Relaxed structures from a DFT study of CH4 adsorbed on bare monoclinic HfO2(-111)

They can include metastable forms and reference structures, such as a clean host or a free molecule. Learned potentials proposed many of the starting structures, and made any amorphous part.

A slab (CH4Hf36O72), relaxed in r2SCAN+rVV10 with the first 36 atoms held:
113
Lattice="11.8704 0 0 -4.9449 11.0328 0 0 0 26" pbc="T T F"
O 7.925 3.174 5
O 2.319 6.852 5
O -3.286 10.529 5
O 10.59 0.415 5.448
O 4.985 4.093 5.448
O -0.62 7.771 5.448
O 4.385 0.5 5.553
O -1.22 4.177 5.553
O 5.045 7.855 5.553
O 8.164 0.628 5.949
Hf 9.442 2.306 5.904
O 2.559 4.306 5.949
Hf 3.837 5.984 5.904
O -3.046 7.983 5.949
Hf -1.768 9.662 5.904
O 1.771 1.988 6.135
O 8.036 5.665 6.135
O 2.431 9.343 6.135
Hf 3.791 2.556 6.16
Hf -1.815 6.234 6.16
Hf 4.451 9.911 6.16
Hf 6.25 0.095 6.445
Hf 0.579 0.316 6.425
Hf 0.645 3.773 6.445
Hf 6.844 3.994 6.425
Hf 6.91 7.45 6.445
Hf 1.239 7.671 6.425
O 5.826 2.099 6.943
O 0.221 5.776 6.943
O 6.486 9.454 6.943
O -0.571 2.208 7.154
O 5.695 5.886 7.154
O 0.089 9.564 7.154
O 8.513 3.061 7.492
O 2.908 6.738 7.492
O -2.697 10.416 7.492
O 3.737 2.896 8.133
O -1.868 6.57 8.131
O 4.398 10.25 8.13
O 6.635 0.183 8.496
O 1.034 3.859 8.498
O 7.298 7.537 8.495
O 0.226 0.263 8.734
O 6.49 3.941 8.735
O 0.885 7.617 8.734
Hf 5.482 2.027 9.038
Hf -0.117 5.7 9.032
Hf 6.146 9.378 9.032
O 4.213 0.43 9.195
O -1.391 4.108 9.194
O 4.872 7.787 9.188
Hf -0.286 2.241 9.273
Hf 5.978 5.918 9.273
Hf 0.373 9.596 9.272
Hf 8.54 3.538 9.499
Hf 2.934 7.218 9.498
Hf -2.672 10.894 9.5
O 9.645 1.67 9.578
O 4.04 5.349 9.583
O -1.567 9.025 9.576
Hf 8.371 0.077 9.739
Hf -2.838 7.433 9.74
Hf 2.772 3.752 9.751
O 1.761 1.839 10.045
O 8.027 5.516 10.042
O 2.421 9.196 10.038
O 7.223 1.917 10.274
O 1.617 5.595 10.279
O -3.991 9.271 10.278
O -1.09 6.56 10.645
O 5.174 10.235 10.646
O 4.511 2.878 10.657
O -0.26 2.726 11.281
O 6.012 6.422 11.275
O 0.401 10.079 11.28
O 8.832 3.571 11.618
O 3.215 7.258 11.616
O -2.389 10.92 11.615
O 8.031 0.004 11.829
O 2.43 3.682 11.845
O -3.176 7.36 11.831
Hf 1.408 1.784 12.344
Hf 7.607 2.007 12.323
Hf 7.677 5.464 12.335
Hf 2.001 5.69 12.327
Hf 2.069 9.143 12.345
Hf -3.602 9.361 12.329
O 0.214 0.115 12.628
Hf 4.463 3.224 12.645
O 6.481 3.797 12.576
Hf -1.143 6.901 12.614
O 0.875 7.473 12.633
Hf 5.122 10.58 12.615
O 5.699 1.479 12.848
O 0.089 5.155 12.839
O 6.358 8.832 12.849
Hf -1.189 3.475 12.87
Hf 5.073 7.154 12.864
Hf -0.53 10.828 12.869
O 9.47 1.603 13.224
O 3.862 5.302 13.217
O -1.738 8.959 13.225
O 3.26 1.666 13.319
O -2.341 5.364 13.326
O 3.927 9.042 13.325
O 0.327 2.601 13.773
O 6.581 6.259 13.77
O 0.988 9.959 13.774
H 5.563 4.154 14.923
H 4.277 2.875 15.194
C 5.129 3.424 15.61
H 5.886 2.702 15.909
H 4.764 3.971 16.477

A slab (CH4Hf36O72), relaxed in r2SCAN+rVV10 with the first 36 atoms held:
113
Lattice="11.8704 0 0 -4.9449 11.0328 0 0 0 26" pbc="T T F"
O 7.925 3.174 5
O 2.319 6.852 5
O -3.286 10.529 5
O 10.59 0.415 5.448
O 4.985 4.093 5.448
O -0.62 7.771 5.448
O 4.385 0.5 5.553
O -1.22 4.177 5.553
O 5.045 7.855 5.553
O 8.164 0.628 5.949
Hf 9.442 2.306 5.904
O 2.559 4.306 5.949
Hf 3.837 5.984 5.904
O -3.046 7.983 5.949
Hf -1.768 9.662 5.904
O 1.771 1.988 6.135
O 8.036 5.665 6.135
O 2.431 9.343 6.135
Hf 3.791 2.556 6.16
Hf -1.815 6.234 6.16
Hf 4.451 9.911 6.16
Hf 6.25 0.095 6.445
Hf 0.579 0.316 6.425
Hf 0.645 3.773 6.445
Hf 6.844 3.994 6.425
Hf 6.91 7.45 6.445
Hf 1.239 7.671 6.425
O 5.826 2.099 6.943
O 0.221 5.776 6.943
O 6.486 9.454 6.943
O -0.571 2.208 7.154
O 5.695 5.886 7.154
O 0.089 9.564 7.154
O 8.513 3.061 7.492
O 2.908 6.738 7.492
O -2.697 10.416 7.492
O 3.737 2.896 8.133
O -1.868 6.57 8.131
O 4.398 10.25 8.13
O 6.635 0.183 8.496
O 1.034 3.859 8.498
O 7.297 7.537 8.495
O 0.226 0.263 8.734
O 6.49 3.941 8.734
O 0.885 7.617 8.734
Hf 5.482 2.027 9.038
Hf -0.117 5.699 9.032
Hf 6.146 9.378 9.032
O 4.213 0.43 9.196
O -1.391 4.108 9.194
O 4.873 7.787 9.189
Hf -0.285 2.241 9.273
Hf 5.978 5.918 9.273
Hf 0.373 9.596 9.272
Hf 8.54 3.538 9.499
Hf 2.934 7.218 9.499
Hf -2.672 10.893 9.501
O 9.645 1.67 9.577
O 4.04 5.349 9.582
O -1.567 9.025 9.575
Hf 8.371 0.077 9.739
Hf -2.838 7.433 9.74
Hf 2.772 3.752 9.752
O 1.762 1.839 10.045
O 8.027 5.516 10.041
O 2.421 9.196 10.037
O 7.223 1.918 10.274
O 1.617 5.594 10.279
O -3.991 9.271 10.278
O -1.09 6.56 10.645
O 5.174 10.235 10.645
O 4.512 2.879 10.657
O -0.26 2.724 11.281
O 6.011 6.418 11.276
O 0.4 10.076 11.281
O 8.832 3.57 11.618
O 3.215 7.257 11.616
O -2.389 10.92 11.615
O 8.031 0.004 11.828
O 2.43 3.682 11.845
O -3.177 7.359 11.831
Hf 1.408 1.783 12.344
Hf 7.608 2.006 12.323
Hf 7.676 5.463 12.338
Hf 2.001 5.689 12.327
Hf 2.069 9.143 12.346
Hf -3.603 9.36 12.329
O 0.214 0.114 12.628
Hf 4.464 3.224 12.645
O 6.482 3.795 12.582
Hf -1.144 6.9 12.615
O 0.875 7.472 12.636
Hf 5.122 10.579 12.615
O 5.699 1.476 12.842
O 0.088 5.154 12.837
O 6.358 8.831 12.848
Hf -1.189 3.474 12.87
Hf 5.072 7.154 12.865
Hf -0.531 10.827 12.869
O 9.471 1.601 13.225
O 3.861 5.302 13.218
O -1.738 8.958 13.225
O 3.261 1.665 13.319
O -2.341 5.363 13.327
O 3.927 9.042 13.325
O 0.328 2.601 13.773
O 6.58 6.26 13.772
O 0.988 9.959 13.774
H 5.557 4.199 14.959
H 4.264 2.929 15.212
C 5.179 3.396 15.595
H 5.935 2.624 15.721
H 4.926 3.832 16.56

A slab (CH4Hf36O72), relaxed in r2SCAN+rVV10 with the first 36 atoms held:
113
Lattice="11.8704 0 0 -4.9449 11.0328 0 0 0 26" pbc="T T F"
O 7.925 3.174 5
O 2.319 6.852 5
O -3.286 10.529 5
O 10.59 0.415 5.448
O 4.985 4.093 5.448
O -0.62 7.771 5.448
O 4.385 0.5 5.553
O -1.22 4.177 5.553
O 5.045 7.855 5.553
O 8.164 0.628 5.949
Hf 9.442 2.306 5.904
O 2.559 4.306 5.949
Hf 3.837 5.984 5.904
O -3.046 7.983 5.949
Hf -1.768 9.662 5.904
O 1.771 1.988 6.135
O 8.036 5.665 6.135
O 2.431 9.343 6.135
Hf 3.791 2.556 6.16
Hf -1.815 6.234 6.16
Hf 4.451 9.911 6.16
Hf 6.25 0.095 6.445
Hf 0.579 0.316 6.425
Hf 0.645 3.773 6.445
Hf 6.844 3.994 6.425
Hf 6.91 7.45 6.445
Hf 1.239 7.671 6.425
O 5.826 2.099 6.943
O 0.221 5.776 6.943
O 6.486 9.454 6.943
O -0.571 2.208 7.154
O 5.695 5.886 7.154
O 0.089 9.564 7.154
O 8.513 3.061 7.492
O 2.908 6.738 7.492
O -2.697 10.416 7.492
O 3.737 2.896 8.133
O -1.868 6.571 8.131
O 4.398 10.251 8.13
O 6.635 0.183 8.496
O 1.034 3.859 8.498
O 7.298 7.537 8.495
O 0.226 0.263 8.734
O 6.49 3.941 8.734
O 0.885 7.617 8.734
Hf 5.482 2.027 9.038
Hf -0.117 5.7 9.032
Hf 6.146 9.378 9.032
O 4.213 0.431 9.195
O -1.391 4.108 9.194
O 4.873 7.787 9.189
Hf -0.286 2.241 9.273
Hf 5.978 5.918 9.273
Hf 0.373 9.596 9.272
Hf 8.54 3.539 9.499
Hf 2.934 7.219 9.498
Hf -2.672 10.894 9.5
O 9.645 1.67 9.578
O 4.04 5.35 9.583
O -1.567 9.025 9.576
Hf 8.371 0.078 9.739
Hf -2.838 7.433 9.74
Hf 2.772 3.752 9.751
O 1.761 1.839 10.045
O 8.027 5.516 10.042
O 2.421 9.196 10.037
O 7.223 1.918 10.274
O 1.617 5.595 10.279
O -3.991 9.272 10.278
O -1.09 6.56 10.645
O 5.174 10.235 10.645
O 4.512 2.879 10.657
O -0.26 2.726 11.281
O 6.012 6.421 11.275
O 0.401 10.079 11.28
O 8.832 3.571 11.618
O 3.215 7.258 11.616
O -2.388 10.921 11.615
O 8.031 0.005 11.829
O 2.43 3.682 11.845
O -3.177 7.36 11.831
Hf 1.408 1.784 12.344
Hf 7.607 2.007 12.323
Hf 7.677 5.465 12.336
Hf 2.001 5.69 12.327
Hf 2.069 9.144 12.346
Hf -3.602 9.361 12.329
O 0.215 0.115 12.628
Hf 4.463 3.225 12.644
O 6.481 3.797 12.58
Hf -1.143 6.901 12.614
O 0.875 7.473 12.634
Hf 5.122 10.58 12.615
O 5.699 1.479 12.845
O 0.089 5.155 12.838
O 6.358 8.832 12.848
Hf -1.189 3.475 12.87
Hf 5.073 7.155 12.864
Hf -0.53 10.828 12.868
O 9.47 1.603 13.224
O 3.862 5.302 13.217
O -1.738 8.959 13.225
O 3.261 1.667 13.319
O -2.341 5.364 13.326
O 3.927 9.043 13.325
O 0.327 2.602 13.773
O 6.581 6.261 13.771
O 0.988 9.96 13.773
H 5.562 4.176 14.947
H 4.282 2.891 15.209
C 5.15 3.419 15.618
H 5.915 2.685 15.865
H 4.815 3.929 16.519

A slab (CH4Hf36O72), relaxed in r2SCAN+rVV10 with the first 36 atoms held:
113
Lattice="11.8704 0 0 -4.9449 11.0328 0 0 0 26" pbc="T T F"
O 7.925 3.174 5
O 2.319 6.852 5
O -3.286 10.529 5
O 10.59 0.415 5.448
O 4.985 4.093 5.448
O -0.62 7.771 5.448
O 4.385 0.5 5.553
O -1.22 4.177 5.553
O 5.045 7.855 5.553
O 8.164 0.628 5.949
Hf 9.442 2.306 5.904
O 2.559 4.306 5.949
Hf 3.837 5.984 5.904
O -3.046 7.983 5.949
Hf -1.768 9.662 5.904
O 1.771 1.988 6.135
O 8.036 5.665 6.135
O 2.431 9.343 6.135
Hf 3.791 2.556 6.16
Hf -1.815 6.234 6.16
Hf 4.451 9.911 6.16
Hf 6.25 0.095 6.445
Hf 0.579 0.316 6.425
Hf 0.645 3.773 6.445
Hf 6.844 3.994 6.425
Hf 6.91 7.45 6.445
Hf 1.239 7.671 6.425
O 5.826 2.099 6.943
O 0.221 5.776 6.943
O 6.486 9.454 6.943
O -0.571 2.208 7.154
O 5.695 5.886 7.154
O 0.089 9.564 7.154
O 8.513 3.061 7.492
O 2.908 6.738 7.492
O -2.697 10.416 7.492
O 3.737 2.896 8.133
O -1.868 6.571 8.131
O 4.398 10.251 8.13
O 6.635 0.183 8.496
O 1.034 3.859 8.498
O 7.297 7.537 8.495
O 0.226 0.263 8.734
O 6.49 3.941 8.734
O 0.885 7.617 8.734
Hf 5.482 2.027 9.038
Hf -0.118 5.7 9.032
Hf 6.146 9.379 9.032
O 4.213 0.431 9.195
O -1.391 4.108 9.194
O 4.872 7.787 9.188
Hf -0.286 2.241 9.273
Hf 5.978 5.918 9.273
Hf 0.373 9.596 9.272
Hf 8.54 3.539 9.499
Hf 2.934 7.219 9.498
Hf -2.672 10.894 9.5
O 9.645 1.67 9.578
O 4.04 5.35 9.583
O -1.567 9.025 9.577
Hf 8.371 0.078 9.739
Hf -2.838 7.433 9.74
Hf 2.772 3.752 9.751
O 1.761 1.839 10.045
O 8.027 5.516 10.042
O 2.421 9.196 10.037
O 7.223 1.918 10.275
O 1.617 5.595 10.279
O -3.991 9.272 10.278
O -1.09 6.56 10.645
O 5.174 10.235 10.645
O 4.511 2.878 10.657
O -0.26 2.726 11.281
O 6.012 6.421 11.275
O 0.401 10.08 11.28
O 8.832 3.571 11.618
O 3.215 7.258 11.615
O -2.388 10.921 11.615
O 8.031 0.005 11.829
O 2.43 3.683 11.845
O -3.177 7.36 11.831
Hf 1.408 1.784 12.344
Hf 7.607 2.007 12.323
Hf 7.677 5.465 12.336
Hf 2.001 5.69 12.327
Hf 2.069 9.144 12.345
Hf -3.602 9.362 12.329
O 0.214 0.115 12.628
Hf 4.463 3.225 12.645
O 6.481 3.797 12.58
Hf -1.144 6.901 12.614
O 0.874 7.473 12.633
Hf 5.122 10.58 12.615
O 5.699 1.48 12.847
O 0.089 5.156 12.838
O 6.358 8.832 12.848
Hf -1.189 3.475 12.87
Hf 5.073 7.155 12.864
Hf -0.53 10.828 12.869
O 9.47 1.603 13.224
O 3.861 5.303 13.216
O -1.738 8.96 13.225
O 3.261 1.666 13.319
O -2.341 5.364 13.326
O 3.927 9.043 13.325
O 0.327 2.602 13.773
O 6.58 6.261 13.77
O 0.988 9.959 13.773
H 5.558 4.188 14.931
H 4.29 2.887 15.195
C 5.123 3.459 15.619
H 5.888 2.756 15.943
H 4.73 4.008 16.472
